Relaxed structures from a DFT study of an O vacancy near the interface of SiO2 on Si(001)

They can include metastable forms and reference structures, such as a clean host or a free molecule. Learned potentials proposed many of the starting structures, and made any amorphous part.

A reaction's end (FH7O85Si166), relaxed in r2SCAN:
259
Lattice="12.1738 0 0 0 12.1738 0 -0.3008 0.1299 29.8115" pbc="T T T"
O 5.99 6.073 0.095
Si 9.383 11.25 0.104
O 3.829 1.391 0.207
Si 2.478 8.941 0.402
Si 2.281 0.925 0.544
O 10.449 10.096 0.471
Si 4.5 5.554 0.628
Si 11.74 7.676 0.621
Si 7.14 10.568 0.625
Si 5.306 1.925 0.696
Si 11.933 3.912 0.723
Si 7.476 6.62 0.67
Si 9.584 3.29 0.883
O 9.904 0.313 0.994
Si 2.35 10.98 1.673
Si 3.541 7.34 1.821
Si 6.139 0.084 1.917
Si 1.143 2.443 1.946
Si 7.227 8.593 1.928
Si 10.933 9.434 1.915
Si 8.44 4.971 2.028
Si 12.126 5.872 1.973
Si 4.845 3.743 2.064
Si 9.689 1.399 2.205
Si 4.202 11.564 3.138
Si 5.35 8.015 3.235
Si 0.544 10.419 3.155
Si 2.946 3.15 3.311
Si 1.789 6.645 3.253
Si 9.067 9.1 3.322
Si 7.834 0.696 3.421
Si 11.608 1.789 3.439
Si 6.67 4.292 3.401
Si 10.275 5.562 3.378
Si 1.157 8.556 4.536
Si 3.579 1.228 4.551
Si 6.026 6.189 4.636
Si 4.783 9.812 4.622
Si 10.91 3.688 4.684
Si 2.397 4.928 4.718
Si 8.474 10.972 4.658
Si -0.014 12.117 4.709
Si 7.239 2.491 4.776
Si 9.686 7.353 4.751
Si 1.813 0.62 6.004
Si 5.368 1.845 6.008
Si 0.555 4.317 6.039
Si 4.237 5.541 6.033
Si 11.555 7.981 6.012
Si 2.962 9.166 5.965
Si 6.629 10.38 6
Si 10.297 11.567 6.032
Si 9.099 3.084 6.066
Si 7.836 6.75 6.052
Si 6.025 0.034 7.365
Si 9.713 1.241 7.381
Si 1.186 2.468 7.357
Si 4.818 3.687 7.372
Si 8.47 4.916 7.401
Si -0.035 6.147 7.384
Si 3.606 7.368 7.371
Si 7.245 8.577 7.402
Si 10.915 9.77 7.407
Si 2.392 10.981 7.368
Si 7.868 0.649 8.713
Si 11.537 1.874 8.727
Si 3.002 3.088 8.731
Si 6.644 4.285 8.746
Si 10.309 5.535 8.741
Si 1.793 6.739 8.739
Si 0.566 10.411 8.744
Si 4.209 11.592 8.73
Si 5.429 7.959 8.758
Si 9.083 9.166 8.767
Si -0.032 0.075 10.101
Si 3.611 1.258 10.088
Si 7.288 2.467 10.092
Si 10.943 3.706 10.096
Si 2.42 4.911 10.1
Si 6.035 6.111 10.116
Si 9.68 7.323 10.123
Si 1.166 8.569 10.078
Si 4.827 9.794 10.1
Si 8.485 11.024 10.097
Si 5.458 1.852 11.429
Si 11.523 7.949 11.441
Si 2.992 9.164 11.424
Si 6.65 10.43 11.447
Si 1.787 0.672 11.471
Si 9.109 3.11 11.454
Si 0.616 4.288 11.459
Si 4.223 5.511 11.502
Si 7.858 6.701 11.497
Si 10.311 11.668 11.455
Si 10.883 9.8 12.745
Si 6.063 0.075 12.84
Si 9.737 1.333 12.849
Si 4.882 3.649 12.816
Si 0.029 6.125 12.785
Si 3.589 7.374 12.824
Si 7.221 8.582 12.762
Si 2.376 10.977 12.765
Si 1.232 2.492 12.882
Si 8.493 4.875 12.892
Si 10.407 5.532 14.139
Si 9.02 9.262 14.072
Si 0.544 10.329 14.09
Si 4.191 11.578 14.119
Si 7.894 0.773 14.205
Si 3.129 2.998 14.231
Si 1.809 6.715 14.22
Si 5.415 8.013 14.152
Si 11.559 1.945 14.251
Si 6.638 4.244 14.267
Si 9.75 7.444 15.318
Si -0.064 12.152 15.425
Si 2.634 4.886 15.51
Si 6.038 6.194 15.458
Si 4.812 9.817 15.544
Si 8.423 11.075 15.482
Si 3.647 1.123 15.618
Si 1.111 8.542 15.563
Si 11.028 3.812 15.664
Si 7.223 2.447 15.78
Si 8 6.681 16.584
Si 1.814 0.146 16.792
Si 11.274 8.373 16.825
Si 2.874 9.399 16.829
Si 6.461 10.964 16.797
Si 10.361 11.367 16.768
Si 8.977 3.662 16.905
Si 0.853 4.447 16.908
Si 5.577 1.094 17.021
Si 4.379 5.588 16.979
O 8.421 5.191 17.116
O 10.827 9.875 17.28
O 2.358 10.868 17.341
F 1.035 5.981 17.477
H 4.877 4.369 17.686
O 7.886 7.757 17.803
H 10.134 12.226 17.96
O 1.267 0.882 18.14
H 11.392 5.002 18.121
O 1.162 3.503 18.198
O 11.229 7.57 18.239
O 3.145 8.467 18.163
O 6.828 10.203 18.219
O 9.276 3.258 18.457
Si 4.179 7.298 18.636
Si 7.049 8.703 18.8
Si 1.591 2.183 19.03
Si 11.277 6.169 19.017
O 5.598 8.014 18.985
Si 4.599 1.37 19.227
O 3.195 2.222 19.272
O 9.825 5.776 19.631
Si 9.471 4.192 19.779
O 4.303 12.044 19.815
O 3.69 6.698 20.091
O 5.597 2.155 20.232
O 0.243 6.209 20.151
O 7.886 8.818 20.173
O 0.722 2.054 20.392
O 10.714 3.51 20.526
H 2.116 10.967 20.523
O 8.102 4.22 20.582
O 5.969 5.644 20.863
H 2.335 7.809 20.91
Si 3.42 11.381 21.033
O 10.523 0.94 21.11
O 8.679 11.169 21.092
O 7.926 1.487 21.175
Si 11.486 2.257 21.162
Si 4.611 6.335 21.4
Si 8.119 9.707 21.505
Si 6.458 2 21.592
Si 0.467 6.871 21.61
O 1.672 7.942 21.597
Si 9.068 0.453 21.655
Si 7.086 4.802 21.661
O 4.189 10.108 21.668
O 11.296 7.643 22.046
O 3.228 0.32 22.202
O 4.985 7.687 22.187
O 6.492 3.448 22.334
O 3.875 5.235 22.329
O 6.703 9.773 22.269
O 9.204 9.082 22.507
O 5.75 0.967 22.626
O 0.736 5.647 22.637
Si 5.207 9.246 22.563
O 11.755 2.66 22.708
O 7.696 5.778 22.798
Si 4.234 1.089 23.205
O 3.814 2.646 23.173
O 9.934 4.575 23.173
Si 10.371 8.239 23.21
O 9.019 0.468 23.273
Si 3.8 4.198 23.578
Si 10.958 3.51 23.834
Si 8.919 5.639 23.851
O 9.676 7.044 24.066
Si 1.025 5.291 24.178
O 11.277 9.126 24.227
O 4.978 9.421 24.167
O 2.388 4.458 24.311
O 11.283 0.242 24.473
Si 9.824 0.919 24.587
O 4.189 0.412 24.68
O 10.043 2.513 24.713
O -0.158 4.328 24.742
O 4.982 4.494 24.654
O 1.11 6.656 25.024
O 1.661 11.969 24.987
O 4.797 7.039 25.102
O 8.401 5.096 25.272
Si 5.422 8.494 25.424
O 7.047 8.482 25.591
Si 0.189 12.151 25.629
Si 4.921 5.605 25.831
Si 11.158 9.364 25.834
Si 3.051 12.253 25.777
O 9.041 0.444 25.895
O 9.564 9.412 26.082
O 11.891 10.742 26.313
Si 1.097 7.363 26.475
O 2.242 8.508 26.496
O 0.291 1.313 26.585
O 11.843 8.124 26.641
Si 8.052 9.254 26.61
O 2.89 1.382 26.736
Si 7.739 5.061 26.736
O 6.263 5.715 26.715
O 3.288 10.99 26.749
O 3.655 5.261 26.754
O 7.438 10.742 26.812
O 4.804 8.959 26.852
O 7.459 3.536 27.177
Si 3.314 9.456 27.248
Si 8.266 12.082 27.183
Si 1.543 1.924 27.464
O 1.745 3.544 27.618
O 1.364 6.198 27.59
O 7.266 1.021 27.775
Si 2.467 5.005 27.808
O 8.711 5.868 27.757
O 8.158 8.464 28.015
O 9.328 11.713 28.345
Si 7.291 2.509 28.403
Si 8.738 7.149 28.784
O 3.036 9.349 28.84
O 1.27 1.209 28.894
H -0.143 4.283 29.126
O 5.901 2.62 29.241
H 6.051 10.481 29.194
O 8.572 2.797 29.341
O 3.165 5.16 29.267
O 10.271 7.421 29.312
O 0.681 8.455 29.806

A reaction's end (FH7O85Si166), relaxed in r2SCAN:
259
Lattice="12.1738 0 0 0 12.1738 0 -0.3008 0.1299 29.8115" pbc="T T T"
O 0.974 8.331 -0.001
O 5.972 6.078 0.094
Si 9.366 11.251 0.11
O 3.815 1.391 0.208
Si 2.469 8.956 0.4
Si 2.265 0.925 0.535
O 10.422 10.09 0.483
Si 4.483 5.556 0.629
Si 11.737 7.68 0.633
Si 7.12 10.571 0.625
Si 5.295 1.924 0.692
Si 11.912 3.915 0.729
Si 7.462 6.627 0.66
Si 9.563 3.288 0.889
O 9.883 0.309 1.009
Si 2.325 10.986 1.681
Si 3.522 7.345 1.821
Si 6.116 0.083 1.922
Si 1.119 2.438 1.944
Si 7.206 8.594 1.929
Si 10.912 9.433 1.927
Si 8.416 4.975 2.027
Si 12.107 5.872 1.986
Si 4.825 3.741 2.062
Si 9.664 1.399 2.215
Si 4.175 11.566 3.147
Si 5.328 8.016 3.239
Si 0.516 10.424 3.167
Si 2.922 3.147 3.31
Si 1.769 6.649 3.261
Si 9.041 9.098 3.333
Si 7.806 0.695 3.432
Si 11.584 1.789 3.446
Si 6.645 4.293 3.405
Si 10.248 5.562 3.385
Si 1.124 8.557 4.548
Si 3.544 1.228 4.561
Si 5.994 6.187 4.642
Si 4.75 9.809 4.631
Si 10.876 3.685 4.693
Si 2.367 4.923 4.722
Si 8.439 10.968 4.672
Si 12.121 12.119 4.726
Si 7.203 2.49 4.785
Si 9.651 7.349 4.763
Si 1.777 0.62 6.019
Si 5.329 1.844 6.02
Si 0.52 4.314 6.047
Si 4.202 5.538 6.04
Si 11.52 7.981 6.025
Si 2.928 9.165 5.979
Si 6.59 10.377 6.015
Si 9.062 3.08 6.078
Si 7.799 6.743 6.065
Si 10.254 11.568 6.053
Si 5.977 0.031 7.383
Si 9.657 1.24 7.407
Si 1.139 2.464 7.372
Si 4.774 3.686 7.384
Si 8.425 4.907 7.417
Si 12.097 6.142 7.395
Si 3.562 7.36 7.383
Si 7.2 8.569 7.415
Si 10.874 9.768 7.425
Si 2.352 10.979 7.386
Si 7.804 0.653 8.747
Si 11.487 1.868 8.747
Si 2.954 3.091 8.743
Si 6.597 4.276 8.764
Si 10.265 5.529 8.754
Si 1.748 6.732 8.755
Si 5.382 7.947 8.773
Si 9.035 9.161 8.78
Si 0.525 10.41 8.765
Si 4.163 11.59 8.756
Si -0.079 0.072 10.128
Si 3.559 1.267 10.106
Si 7.207 2.468 10.141
Si 10.887 3.698 10.116
Si 2.36 4.902 10.124
Si 5.98 6.096 10.135
Si 9.627 7.315 10.136
Si 1.118 8.56 10.094
Si 4.777 9.778 10.118
Si 8.426 11.016 10.112
Si 2.941 9.151 11.446
Si 1.74 0.698 11.492
Si 5.365 1.866 11.497
Si 9.051 3.102 11.476
Si 0.553 4.278 11.49
Si 4.164 5.495 11.525
Si 7.805 6.686 11.51
Si 11.47 7.938 11.454
Si 6.596 10.414 11.469
Si 10.252 11.651 11.468
Si -0.053 6.112 12.808
Si 3.536 7.351 12.844
Si 7.173 8.56 12.784
Si 10.823 9.78 12.76
Si 2.34 10.995 12.754
Si 5.995 0.057 12.86
Si 9.683 1.316 12.857
Si 1.165 2.498 12.941
Si 4.75 3.66 12.914
Si 8.423 4.862 12.915
Si 8.977 9.207 14.108
Si 0.498 10.38 14.051
Si 7.844 0.739 14.194
Si 10.331 5.507 14.175
Si 1.733 6.713 14.225
Si 5.365 7.987 14.17
Si 4.125 11.575 14.153
Si 11.484 1.923 14.286
Si 6.564 4.228 14.294
Si 2.977 3.069 14.393
Si 9.684 7.393 15.398
Si 5.97 6.173 15.499
Si 1.091 8.596 15.462
Si 8.392 11.047 15.473
Si -0.113 12.139 15.461
Si 4.767 9.789 15.559
Si 3.569 1.114 15.667
Si 10.928 3.779 15.693
Si 2.382 4.988 15.724
Si 7.155 2.396 15.76
Si 7.931 6.6 16.674
Si 11.321 8.377 16.749
Si 1.765 0.087 16.845
Si 2.829 9.345 16.829
Si 6.442 10.923 16.781
Si 10.314 11.32 16.788
Si 8.881 3.572 16.905
Si 5.552 1.038 16.994
Si 4.295 5.581 17.022
Si 0.572 4.476 17.16
O 8.268 5.076 17.168
O 10.78 9.82 17.291
O 2.321 10.803 17.355
H 4.756 4.341 17.718
O 7.826 7.639 17.928
H 10.076 12.161 17.989
O 11.655 7.549 18.102
O 1.224 0.733 18.233
O 1.064 3.296 18.187
O 3.049 8.389 18.165
O 6.863 10.167 18.192
O 9.224 3.092 18.436
Si 11.848 6.062 18.694
Si 4.149 7.289 18.662
Si 7.012 8.689 18.839
O 10.37 5.463 18.996
O 5.518 8.086 19.01
Si 1.601 2.063 19.069
Si 4.649 1.298 19.194
O 3.219 2.08 19.186
Si 9.69 4.128 19.604
O 4.409 11.974 19.818
O 0.488 6.253 20.084
O 3.722 6.663 20.148
O 5.637 2.128 20.179
O 7.815 8.831 20.228
H 2.605 5.119 20.284
O 0.815 1.917 20.477
O 10.814 3.398 20.469
F 2.373 4.245 20.515
O 8.435 4.613 20.467
H 2.162 11.026 20.549
O 6.11 5.731 20.772
H 2.359 8.03 21.02
Si 3.486 11.394 21.044
O 8.018 1.481 21.069
O 8.737 11.154 21.135
O 10.604 0.87 21.151
Si 11.57 2.181 21.191
Si 4.767 6.375 21.404
Si 6.562 2.027 21.502
Si 7.285 4.916 21.529
Si 8.123 9.717 21.547
Si 0.512 6.915 21.565
Si 9.121 0.453 21.655
O 1.652 8.056 21.669
O 4.191 10.098 21.71
O 11.275 7.604 21.948
O 6.719 3.516 22.117
O 3.359 0.369 22.18
O 5.124 7.737 22.166
O 6.729 9.88 22.34
O 4.098 5.295 22.383
O 9.19 9.021 22.518
O 5.879 1.064 22.622
O 0.776 5.702 22.602
Si 5.253 9.288 22.601
O 11.793 2.649 22.723
O 7.769 5.833 22.774
Si 4.352 1.14 23.19
O 3.93 2.692 23.151
O 9.951 4.54 23.187
Si 10.405 8.201 23.165
O 9.024 0.558 23.271
Si 3.903 4.231 23.586
Si 11.012 3.511 23.846
Si 8.96 5.634 23.854
Si 1.088 5.322 24.132
O 9.771 7.009 24.07
O 2.461 4.501 24.245
O 11.322 9.103 24.161
O 4.985 9.419 24.2
O 11.305 0.23 24.436
Si 9.863 0.94 24.59
O 4.257 0.451 24.662
O -0.087 4.357 24.708
O 5.048 4.474 24.714
O 10.13 2.523 24.769
O 1.713 11.986 24.935
O 1.183 6.674 24.996
O 4.82 7.03 25.121
O 8.396 5.116 25.268
Si 5.441 8.486 25.45
O 7.068 8.477 25.591
Si 0.233 12.14 25.575
Si 3.1 12.267 25.738
Si 11.193 9.35 25.77
O 9.086 0.446 25.895
Si 4.952 5.605 25.868
O 9.598 9.412 26.023
O -0.229 10.72 26.244
O 0.324 1.291 26.55
Si 1.126 7.364 26.452
O 2.262 8.515 26.504
O 11.863 8.112 26.592
Si 8.095 9.256 26.584
O 2.918 1.38 26.717
Si 7.756 5.067 26.743
O 3.328 10.992 26.702
O 3.673 5.254 26.769
O 6.285 5.737 26.761
O 7.477 10.742 26.789
O 4.823 8.95 26.879
O 7.465 3.541 27.174
Si 3.33 9.472 27.247
Si 8.291 12.087 27.173
Si 1.563 1.911 27.442
O 1.753 3.534 27.603
O 1.37 6.191 27.566
O 7.277 1.023 27.75
Si 2.467 4.998 27.803
O 8.739 5.862 27.763
O 8.209 8.47 27.991
Si 7.288 2.505 28.394
O 9.331 11.718 28.355
Si 8.748 7.152 28.78
O 3.023 9.393 28.838
O 1.276 1.201 28.873
H -0.16 4.288 29.132
O 5.894 2.603 29.23
H 6.036 10.484 29.191
O 8.561 2.791 29.343
O 3.145 5.158 29.271
O 10.274 7.418 29.324

A reaction's end (FH7O85Si166), relaxed in r2SCAN:
259
Lattice="12.1738 0 0 0 12.1738 0 -0.3008 0.1299 29.8115" pbc="T T T"
O 5.987 6.057 0.132
Si 9.355 11.281 0.122
O 3.826 1.394 0.207
Si 2.464 8.958 0.38
O 10.41 10.1 0.444
Si 2.27 0.945 0.528
Si 4.488 5.562 0.645
Si 11.717 7.703 0.61
Si 7.114 10.567 0.633
Si 5.3 1.937 0.693
Si 11.907 3.907 0.725
Si 7.467 6.579 0.735
Si 9.565 3.271 0.904
O 9.898 0.279 1.08
Si 2.326 10.991 1.656
Si 3.515 7.351 1.814
Si 6.121 0.088 1.921
Si 1.115 2.436 1.949
Si 7.206 8.585 1.937
Si 10.902 9.454 1.898
Si 12.091 5.88 1.954
Si 4.813 3.737 2.072
Si 8.412 4.927 2.073
Si 9.667 1.399 2.251
Si 0.517 10.422 3.141
Si 4.175 11.561 3.131
Si 1.757 6.64 3.239
Si 5.323 8.008 3.236
Si 2.916 3.136 3.316
Si 9.046 9.096 3.32
Si 7.8 0.688 3.443
Si 6.63 4.263 3.427
Si 10.258 5.548 3.385
Si 11.593 1.786 3.461
Si 1.12 8.547 4.522
Si 3.542 1.21 4.555
Si 5.988 6.173 4.635
Si 4.747 9.802 4.617
Si 10.886 3.678 4.698
Si 2.359 4.918 4.71
Si 9.655 7.34 4.747
Si 8.442 10.954 4.664
Si -0.044 12.1 4.715
Si 7.195 2.468 4.803
Si 1.783 0.592 6.012
Si 5.323 1.813 6.022
Si 0.528 4.296 6.047
Si 4.198 5.518 6.028
Si 7.803 6.722 6.043
Si 11.525 7.96 6.006
Si 2.926 9.144 5.957
Si 6.593 10.353 5.999
Si 10.264 11.542 6.036
Si 9.067 3.06 6.072
Si 9.671 1.211 7.385
Si 1.147 2.436 7.36
Si 4.771 3.662 7.369
Si 8.43 4.889 7.4
Si -0.073 6.124 7.383
Si 3.562 7.34 7.365
Si 7.201 8.54 7.392
Si 10.879 9.739 7.406
Si 2.358 10.945 7.372
Si 5.982 12.171 7.37
Si 7.823 0.61 8.717
Si 11.497 1.832 8.729
Si 2.961 3.053 8.732
Si 6.601 4.248 8.738
Si 10.271 5.5 8.736
Si 1.753 6.703 8.739
Si 0.532 10.368 8.745
Si 4.174 11.543 8.739
Si 5.387 7.916 8.751
Si 9.041 9.117 8.751
Si 3.567 1.217 10.08
Si 7.23 2.429 10.091
Si 10.897 3.665 10.088
Si 2.37 4.87 10.1
Si 5.986 6.067 10.109
Si 9.635 7.281 10.119
Si 1.124 8.523 10.082
Si 4.788 9.737 10.108
Si 8.431 10.962 10.078
Si -0.075 12.199 10.101
Si 5.4 1.808 11.434
Si 9.061 3.061 11.439
Si 11.479 7.893 11.442
Si 2.951 9.106 11.43
Si 10.255 11.578 11.427
Si 1.749 0.63 11.462
Si 0.567 4.234 11.458
Si 4.176 5.46 11.497
Si 7.811 6.649 11.486
Si 6.615 10.36 11.452
Si 2.337 10.933 12.749
Si 9.67 1.241 12.783
Si 4.804 3.602 12.829
Si -0.032 6.062 12.785
Si 3.548 7.311 12.83
Si 7.194 8.512 12.782
Si 10.833 9.73 12.754
Si 6.007 12.186 12.821
Si 1.179 2.436 12.883
Si 8.437 4.824 12.88
Si 10.351 5.446 14.14
Si 9.003 9.146 14.115
Si 0.507 10.29 14.068
Si 4.143 11.523 14.113
Si 7.847 0.696 14.157
Si 11.477 1.806 14.177
Si 1.754 6.65 14.212
Si 5.377 7.946 14.161
Si 3.048 2.976 14.269
Si 6.58 4.189 14.252
Si 9.739 7.323 15.405
Si 8.391 11.014 15.445
Si -0.105 12.085 15.433
Si 5.98 6.12 15.475
Si 1.093 8.506 15.506
Si 4.775 9.761 15.539
Si 3.592 1.069 15.609
Si 10.885 3.615 15.559
Si 2.49 4.851 15.581
Si 7.147 2.357 15.722
Si 7.957 6.544 16.628
Si 1.781 0.085 16.804
Si 0.605 4.272 16.808
Si 11.322 8.325 16.832
Si 2.835 9.335 16.812
Si 6.44 10.915 16.759
Si 10.31 11.297 16.757
Si 8.881 3.506 16.868
Si 5.535 1.042 16.985
Si 4.298 5.525 16.991
O 8.31 5.026 17.138
H 0.16 5.645 17.121
O 10.764 9.798 17.262
O 2.309 10.795 17.33
H 4.786 4.304 17.701
O 7.877 7.613 17.862
H 10.079 12.146 17.956
O 0.973 3.39 18.15
O 3.079 8.384 18.139
O 1.287 0.799 18.182
O 6.881 10.145 18.153
O 11.582 7.634 18.282
O 9.221 3.041 18.407
Si 4.16 7.26 18.614
O 10.573 5.274 18.82
Si 7.04 8.653 18.765
O 5.557 8.033 18.902
Si 1.573 2.154 19.006
Si 4.596 1.4 19.18
O 3.192 2.266 19.193
F 0.991 5.841 19.265
Si 11.66 6.375 19.257
Si 9.705 4.104 19.54
O 4.297 12.072 19.757
O 3.768 6.669 20.101
O 7.845 8.795 20.149
O 5.628 2.153 20.186
O 8.477 4.754 20.345
O 0.79 2.025 20.424
O 10.701 3.368 20.535
H 2.314 7.405 20.742
H 2.274 10.844 20.674
O 6.122 5.741 20.775
O 11.425 6.761 20.794
O 8.025 1.418 21.035
O 10.634 0.834 21.146
O 8.766 11.105 21.117
Si 3.573 11.385 21.058
Si 11.547 2.183 21.193
O 1.674 7.872 21.3
Si 4.759 6.369 21.376
Si 6.598 2.033 21.48
Si 7.353 4.961 21.473
Si 8.258 9.614 21.477
Si 9.142 0.407 21.635
O 4.523 10.225 21.666
Si 0.411 7.083 21.891
O 6.852 3.529 22.048
O 3.395 0.36 22.193
O 5.085 7.731 22.168
O 9.476 8.885 22.222
O 4.057 5.268 22.323
O 6.961 9.636 22.432
O 5.909 1.103 22.631
O 0.802 5.69 22.633
Si 5.4 9.257 22.6
O 11.779 2.658 22.723
O 7.833 5.876 22.724
O 11.893 8.068 22.937
O 3.959 2.709 23.135
O 9.05 0.513 23.25
Si 4.376 1.155 23.197
O 10.021 4.652 23.235
Si 10.414 8.413 23.431
Si 3.912 4.248 23.57
Si 11.005 3.527 23.855
Si 8.977 5.721 23.861
O 9.71 7.132 24.143
Si 1.101 5.292 24.171
O 5.099 9.457 24.188
O 2.476 4.478 24.254
O 11.314 0.286 24.505
O 10.715 9.583 24.495
Si 9.842 0.94 24.585
O 4.244 0.491 24.677
O 10.057 2.54 24.718
O -0.061 4.308 24.742
O 5.057 4.534 24.686
O 1.204 6.64 25.041
O 1.688 12.007 25.035
O 4.89 7.091 25.099
O 8.367 5.171 25.248
Si 5.514 8.538 25.462
O 7.138 8.535 25.688
Si 0.216 12.235 25.674
Si 3.102 0.146 25.779
Si 4.959 5.662 25.846
O 9.04 0.424 25.873
Si 11.078 9.538 26.072
Si 1.157 7.437 26.439
O 2.308 8.578 26.44
O -0.256 8.227 26.542
O 11.894 10.893 26.476
O 0.325 1.438 26.561
O 2.927 1.451 26.735
Si 7.754 5.137 26.737
O 3.658 5.35 26.73
O 9.608 9.42 26.708
O 3.372 11.054 26.745
O 6.269 5.766 26.773
Si 8.011 9.29 26.843
O 4.855 8.999 26.873
O 7.41 10.793 26.912
O 7.502 3.618 27.208
Si 3.359 9.514 27.235
Si 8.252 12.148 27.192
Si 1.579 2.011 27.453
O 1.765 3.631 27.596
O 1.397 6.307 27.604
O 7.232 1.106 27.7
O 8.732 5.969 27.729
Si 2.481 5.091 27.797
O 7.895 8.459 28.226
Si 7.282 2.559 28.398
O 9.297 11.855 28.392
O 3.021 9.383 28.817
O 1.283 1.282 28.873
Si 8.689 7.166 28.851
H -0.17 4.255 29.123
O 5.89 2.654 29.241
H 6.005 10.498 29.214
O 3.178 5.194 29.256
O 10.238 7.486 29.3
O 8.556 2.768 29.365
O 0.661 8.476 29.793
